Relaxed structures: Hf2GaN

Films of Hf2GaN with (10-10) faces were cut to different thicknesses. Each has the bulk's composition, and bare surfaces. Indices refer to the conventional cell of the ordered crystal (P63/mmc). The in-plane lattice was held at the bulk's, and all atoms relaxed.

The (10-10) surface of Hf2GaN (P63/mmc), 5.5 Å film, relaxed in r2SCAN:
16
Lattice="3.2043 0 0 0 13.8354 0 0 0 17.5945" pbc="T T F"
Ga 0 3.459 6.046
Hf 0 8.813 7.091
Hf 0 11.94 7.091
N 1.602 7.408 7.432
N 1.602 13.345 7.432
Hf 0 1.018 7.889
Hf 0 5.899 7.889
Ga 1.602 3.459 8.273
Ga 0 10.377 9.322
Hf 1.602 7.936 9.705
Hf 1.602 12.817 9.705
N 0 0.49 10.162
N 0 6.428 10.162
Hf 1.602 1.896 10.504
Hf 1.602 5.022 10.504
Ga 1.602 10.377 11.549

The (10-10) surface of Hf2GaN (P63/mmc), 5.5 Å film, relaxed in PBEsol:
16
Lattice="3.1846 0 0 0 13.779 0 0 0 17.5945" pbc="T T F"
Ga 0 3.445 6.042
Hf 0 8.77 7.105
Hf 0 11.898 7.105
N 1.592 7.366 7.437
N 1.592 13.302 7.437
Hf 0 1.009 7.898
Hf 0 5.881 7.898
Ga 1.592 3.445 8.273
Ga 0 10.334 9.322
Hf 1.592 7.898 9.697
Hf 1.592 12.77 9.697
N 0 0.477 10.158
N 0 6.413 10.158
Hf 1.592 1.881 10.489
Hf 1.592 5.009 10.489
Ga 1.592 10.334 11.552

The (10-10) surface of Hf2GaN (P63/mmc), 8.3 Å film, relaxed in r2SCAN:
24
Lattice="3.2043 0 0 0 13.8354 0 0 0 20.3512" pbc="T T F"
Ga 0 3.459 6.625
Hf 0 8.747 6.807
Hf 0 12.006 6.807
N 1.602 7.38 7.358
N 1.602 13.373 7.358
Hf 0 0.971 8.065
Hf 0 5.946 8.065
Ga 1.602 3.459 8.918
Ga 0 10.377 8.918
Hf 1.602 8.24 9.507
Hf 1.602 12.513 9.507
N 0 0 10.176
N 0 6.918 10.176
Hf 1.602 1.322 10.844
Hf 1.602 5.595 10.844
Ga 0 3.459 11.434
Ga 1.602 10.377 11.433
Hf 0 7.889 12.286
Hf 0 12.864 12.286
N 1.602 0.463 12.993
N 1.602 6.455 12.993
Hf 0 1.83 13.544
Hf 0 5.088 13.544
Ga 0 10.377 13.726

The (10-10) surface of Hf2GaN (P63/mmc), 8.3 Å film, relaxed in PBEsol:
24
Lattice="3.1846 0 0 0 13.779 0 0 0 20.3512" pbc="T T F"
Ga 0 3.445 6.64
Hf 0 8.696 6.826
Hf 0 11.973 6.826
N 1.592 7.327 7.37
N 1.592 13.342 7.37
Hf 0 0.96 8.085
Hf 0 5.929 8.085
Ga 1.592 3.445 8.946
Ga 0 10.334 8.931
Hf 1.592 8.202 9.498
Hf 1.592 12.467 9.498
N 0 0 10.176
N 0 6.89 10.176
Hf 1.592 1.312 10.853
Hf 1.592 5.577 10.853
Ga 0 3.445 11.421
Ga 1.592 10.334 11.405
Hf 0 7.85 12.266
Hf 0 12.819 12.266
N 1.592 0.437 12.981
N 1.592 6.452 12.981
Hf 0 1.806 13.525
Hf 0 5.083 13.525
Ga 0 10.334 13.711

The (10-10) surface of Hf2GaN (P63/mmc), 11.0 Å film, relaxed in r2SCAN:
32
Lattice="3.2043 0 0 0 13.8354 0 0 0 23.1079" pbc="T T F"
Ga 0 3.459 6.685
Hf 0 8.653 6.71
Hf 0 12.1 6.71
N 1.602 7.304 7.293
N 1.602 13.449 7.293
Hf 0 1.001 8.104
Hf 0 5.917 8.104
Ga 0 10.377 8.764
Ga 1.602 3.459 9.05
Hf 1.602 8.243 9.397
Hf 1.602 12.511 9.397
N 0 6.942 10.176
N 0 13.811 10.176
Hf 1.602 1.256 10.965
Hf 1.602 5.662 10.965
Ga 1.602 10.377 11.249
Ga 0 3.459 11.858
Hf 0 8.174 12.143
Hf 0 12.579 12.143
N 1.602 0.024 12.932
N 1.602 6.893 12.932
Hf 0 1.325 13.711
Hf 0 5.593 13.711
Ga 0 10.377 14.058
Ga 1.602 3.459 14.344
Hf 1.602 7.919 15.003
Hf 1.602 12.835 15.003
N 0 0.386 15.815
N 0 6.532 15.815
Hf 1.602 1.735 16.398
Hf 1.602 5.182 16.398
Ga 1.602 10.377 16.423

The (10-10) surface of Hf2GaN (P63/mmc), 11.0 Å film, relaxed in PBEsol:
32
Lattice="3.1846 0 0 0 13.779 0 0 0 23.1079" pbc="T T F"
Ga 0 3.445 6.718
Hf 0 8.579 6.736
Hf 0 12.089 6.736
N 1.592 7.232 7.32
N 1.592 13.437 7.32
Hf 0 0.998 8.144
Hf 0 5.891 8.144
Ga 0 10.334 8.762
Ga 1.592 3.445 9.095
Hf 1.592 8.204 9.397
Hf 1.592 12.464 9.397
N 0 6.914 10.185
N 0 13.754 10.185
Hf 1.592 1.245 10.987
Hf 1.592 5.644 10.987
Ga 1.592 10.334 11.247
Ga 0 3.445 11.861
Hf 0 8.135 12.121
Hf 0 12.534 12.121
N 1.592 0.025 12.923
N 1.592 6.865 12.923
Hf 0 1.315 13.711
Hf 0 5.575 13.711
Ga 0 10.334 14.013
Ga 1.592 3.445 14.346
Hf 1.592 7.888 14.963
Hf 1.592 12.781 14.963
N 0 0.342 15.788
N 0 6.548 15.788
Hf 1.592 1.69 16.372
Hf 1.592 5.2 16.372
Ga 1.592 10.334 16.39

The (10-10) surface of Hf2GaN (P63/mmc), 13.8 Å film, relaxed in r2SCAN:
40
Lattice="3.2043 0 0 0 13.8354 0 0 0 25.8646" pbc="T T F"
Ga 0 3.459 6.642
Hf 0 8.612 6.687
Hf 0 12.141 6.687
N 1.602 7.262 7.277
N 1.602 13.491 7.277
Hf 0 1.028 8.103
Hf 0 5.89 8.103
Ga 0 10.377 8.71
Ga 1.602 3.459 9.043
Hf 1.602 8.213 9.363
Hf 1.602 12.54 9.363
N 0 0.028 10.149
N 0 6.889 10.149
Hf 1.602 1.295 11
Hf 1.602 5.622 11
Ga 1.602 10.377 11.203
Ga 0 3.459 12.022
Hf 0 8.163 12.059
Hf 0 12.591 12.059
N 1.602 0 12.932
N 1.602 6.918 12.932
Hf 0 1.245 13.806
Hf 0 5.673 13.806
Ga 0 10.377 13.842
Ga 1.602 3.459 14.661
Hf 1.602 8.213 14.864
Hf 1.602 12.54 14.864
N 0 6.946 15.716
N 0 13.807 15.716
Hf 1.602 1.295 16.501
Hf 1.602 5.623 16.501
Ga 1.602 10.377 16.821
Ga 0 3.459 17.155
Hf 0 7.945 17.762
Hf 0 12.808 17.762
N 1.602 0.345 18.588
N 1.602 6.573 18.588
Hf 0 1.695 19.178
Hf 0 5.223 19.178
Ga 0 10.377 19.223

The (10-10) surface of Hf2GaN (P63/mmc), 13.8 Å film, relaxed in PBEsol:
40
Lattice="3.1846 0 0 0 13.779 0 0 0 25.8646" pbc="T T F"
Ga 0 3.445 6.691
Hf 0 8.521 6.724
Hf 0 12.148 6.724
N 1.592 7.174 7.308
N 1.592 13.495 7.308
Hf 0 1.029 8.161
Hf 0 5.861 8.161
Ga 0 10.334 8.704
Ga 1.592 3.445 9.113
Hf 1.592 8.174 9.365
Hf 1.592 12.494 9.365
N 0 0.022 10.171
N 0 6.867 10.171
Hf 1.592 1.275 11.04
Hf 1.592 5.615 11.04
Ga 1.592 10.334 11.199
Ga 0 3.445 12.007
Hf 0 8.127 12.054
Hf 0 12.542 12.054
N 1.592 0 12.932
N 1.592 6.89 12.932
Hf 0 1.237 13.81
Hf 0 5.652 13.81
Ga 0 10.334 13.858
Ga 1.592 3.445 14.666
Hf 1.592 8.164 14.825
Hf 1.592 12.504 14.825
N 0 6.912 15.694
N 0 13.757 15.694
Hf 1.592 1.285 16.499
Hf 1.592 5.605 16.499
Ga 1.592 10.334 16.751
Ga 0 3.445 17.16
Hf 0 7.918 17.704
Hf 0 12.75 17.704
N 1.592 0.284 18.557
N 1.592 6.605 18.557
Hf 0 1.631 19.141
Hf 0 5.258 19.141
Ga 0 10.334 19.174
